Relaxed structures: F-43m CuI(110) on R-3m KDyS2(10-14)

4 cells of CuI(110) on 3 of KDyS2(10-14), with [1-10] along [20-2-1]; the film is strained by +1.9% and +0.7% in the plane and −0.8% along its normal. The learned potential PET-MAD placed the film on the substrate, for up to three pairs of terminations. DFT then relaxed up to 6 Å on each side of the interface, with the rest of the substrate held and the rest of the film rigid, and the same atoms of each slab alone.

The interface (36 Cu, 21 Dy, 36 I, 21 K and 42 S atoms), relaxed in r2SCAN+rVV10:
156
Lattice="0 8.6279 0 -12.0551 0 0 0 0 50.4" pbc="T T F"
K -12.05 5.969 6.531
K -8.031 5.969 6.531
K -4.013 5.969 6.531
S -10.043 8.453 6.526
S -6.025 8.453 6.526
S -2.007 8.453 6.526
Dy -8.037 1.564 6.91
Dy -4.018 1.564 6.91
Dy 0 1.564 6.91
S -10.044 3.482 6.878
S -6.026 3.482 6.878
S -2.008 3.482 6.878
S -8.036 1.685 9.555
S -4.018 1.685 9.555
S 0.001 1.685 9.555
Dy -10.046 3.602 9.627
Dy -6.028 3.602 9.627
Dy -2.01 3.602 9.627
K -10.044 7.853 9.628
K -6.026 7.853 9.628
K -2.007 7.853 9.628
S -8.037 5.452 9.806
S -4.019 5.452 9.806
S 0 5.452 9.806
S -10.046 3.582 12.404
S -6.028 3.582 12.404
S -2.009 3.582 12.404
K -8.037 1.142 12.585
K -4.018 1.142 12.585
K 0 1.142 12.585
Dy -8.037 5.456 12.585
Dy -4.018 5.456 12.585
Dy 0 5.456 12.585
S -10.046 7.329 12.765
S -6.028 7.329 12.765
S -2.009 7.329 12.765
S -8.037 5.454 15.338
S -4.018 5.454 15.338
S 0 5.454 15.338
K -10.046 3.013 15.518
K -6.028 3.013 15.518
K -2.009 3.013 15.518
Dy -10.046 7.327 15.518
Dy -6.028 7.327 15.518
Dy -2.009 7.327 15.518
S -8.037 0.573 15.699
S -4.018 0.573 15.699
S 0 0.573 15.699
S -10.046 7.325 18.272
S -6.028 7.325 18.272
S -2.009 7.325 18.272
Dy -8.037 0.571 18.452
Dy -4.018 0.571 18.452
Dy 0 0.571 18.452
K -8.037 4.885 18.452
K -4.018 4.885 18.452
K 0 4.885 18.452
S -10.046 2.444 18.633
S -6.028 2.444 18.633
S -2.009 2.444 18.633
S -8.034 0.573 21.195
S -3.994 0.568 21.222
S -0.02 0.573 21.169
K -10.014 6.773 21.328
Dy -10.039 2.42 21.383
Dy -6.029 2.4 21.385
Dy -1.999 2.441 21.413
K -2.01 6.746 21.43
K -6.052 6.8 21.408
S -8.01 4.308 21.477
S -0.027 4.305 21.536
S -4.005 4.302 21.665
S -6.102 2.444 24.115
S -10.021 2.484 24.073
Dy -8.122 4.415 24.113
K -12.022 8.59 24.099
Dy -11.969 4.405 24.263
S -10.017 6.2 24.3
S -1.977 2.462 24.381
Dy -4.053 4.379 24.383
S -6.125 6.206 24.411
K -3.962 8.611 24.36
S -2.002 6.169 24.66
K -8.265 0.058 25.123
Cu -5.705 2.188 26.249
Cu -0.998 2.21 26.44
Cu -6.372 6.289 26.635
Cu -1.063 6.365 26.694
I -11.605 -0.001 27.215
I -11.578 4.24 27.293
I -4.893 4.265 27.415
I -5.25 8.605 27.381
I -8.205 6.404 28.778
I -8.234 2.112 28.917
Cu -9.683 8.595 29.03
I -2.16 2.084 29.144
Cu -9.627 4.254 29.141
I -2.193 6.468 29.172
Cu -3.587 8.616 29.431
Cu -3.4 4.256 29.628
Cu -6.818 6.428 31.037
Cu -6.792 2.097 31.077
Cu -0.575 2.09 31.205
I -11.195 4.274 31.213
Cu -0.582 6.441 31.216
I -11.157 8.57 31.196
I -5.328 4.27 31.299
I -5.324 8.571 31.306
I -8.2 2.108 33.289
I -2.172 2.108 33.289
Cu -9.675 4.265 33.289
Cu -3.647 4.265 33.289
I -8.2 6.422 33.289
I -2.172 6.422 33.289
Cu -9.675 8.579 33.289
Cu -3.647 8.579 33.289
Cu -6.661 2.108 35.387
Cu -0.633 2.108 35.387
I -11.214 4.265 35.387
I -5.186 4.265 35.387
Cu -6.661 6.422 35.387
Cu -0.633 6.422 35.387
I -11.214 8.579 35.387
I -5.186 8.579 35.387
I -8.2 2.108 37.486
I -2.172 2.108 37.486
Cu -9.675 4.265 37.485
Cu -3.647 4.265 37.485
I -8.2 6.422 37.486
I -2.172 6.422 37.486
Cu -9.675 8.579 37.485
Cu -3.647 8.579 37.485
I -11.275 4.273 39.527
I -5.247 4.273 39.527
I -11.275 8.587 39.527
I -5.247 8.587 39.527
Cu -6.697 2.115 39.679
Cu -0.67 2.115 39.679
Cu -6.697 6.429 39.679
Cu -0.67 6.429 39.679
I -8.36 2.124 41.639
I -2.333 2.124 41.639
I -8.36 6.438 41.639
I -2.333 6.438 41.639
Cu -9.927 4.282 41.747
Cu -3.9 4.282 41.747
Cu -9.927 8.596 41.747
Cu -3.9 8.596 41.747
Cu -6.038 2.123 42.724
Cu -0.011 2.123 42.724
Cu -6.038 6.437 42.724
Cu -0.011 6.437 42.724
I -11.318 4.28 43.878
I -5.29 4.28 43.878
I -11.318 8.595 43.878
I -5.29 8.595 43.878

The strained slab of F-43m CuI(110) alone (36 Cu and 36 I atoms), relaxed in r2SCAN+rVV10:
72
Lattice="0 8.6279 0 -12.0551 0 0 0 0 30.24" pbc="T T F"
I -5.386 0.242 6.699
I -11.416 4.013 6.68
I -5.389 4.544 6.692
I -11.418 8.315 6.675
Cu -0.004 1.843 7.891
Cu -6.023 6.71 7.924
Cu -6.019 2.402 7.952
Cu -12.033 6.157 7.95
Cu -10.015 0.292 8.708
Cu -3.977 3.944 8.722
Cu -10.005 4.599 8.718
Cu -3.973 8.257 8.725
I -2.403 1.901 8.843
I -8.447 2.343 8.835
I -2.407 6.213 8.836
I -8.438 6.658 8.837
Cu -6.711 2.118 10.701
Cu -0.679 2.111 10.721
Cu -6.708 6.435 10.705
Cu -0.672 6.425 10.7
I -11.303 4.266 10.963
I -5.279 4.28 10.965
I -11.302 8.584 10.962
I -5.277 8.595 10.963
I -8.194 2.107 12.976
I -2.166 2.107 12.976
Cu -9.668 4.264 12.976
Cu -3.641 4.264 12.976
I -8.194 6.421 12.976
I -2.166 6.421 12.976
Cu -9.668 8.578 12.976
Cu -3.641 8.578 12.976
Cu -6.655 2.107 15.074
Cu -0.627 2.107 15.074
I -11.208 4.264 15.075
I -5.18 4.264 15.075
Cu -6.655 6.421 15.074
Cu -0.627 6.421 15.074
I -11.208 8.578 15.075
I -5.18 8.578 15.075
I -8.194 2.107 17.173
I -2.166 2.107 17.173
Cu -9.668 4.264 17.172
Cu -3.641 4.264 17.172
I -8.194 6.421 17.173
I -2.166 6.421 17.173
Cu -9.668 8.578 17.172
Cu -3.641 8.578 17.172
I -11.269 4.272 19.214
I -5.241 4.272 19.214
I -11.269 8.586 19.214
I -5.241 8.586 19.214
Cu -6.691 2.114 19.366
Cu -0.664 2.114 19.366
Cu -6.691 6.428 19.366
Cu -0.664 6.428 19.366
I -8.354 2.123 21.326
I -2.327 2.123 21.326
I -8.354 6.438 21.326
I -2.327 6.438 21.326
Cu -9.921 4.281 21.434
Cu -3.893 4.281 21.434
Cu -9.921 8.595 21.434
Cu -3.893 8.595 21.434
Cu -6.032 2.123 22.411
Cu -0.004 2.123 22.411
Cu -6.032 6.436 22.411
Cu -0.004 6.436 22.411
I -11.311 4.28 23.565
I -5.284 4.28 23.565
I -11.311 8.594 23.565
I -5.284 8.594 23.565
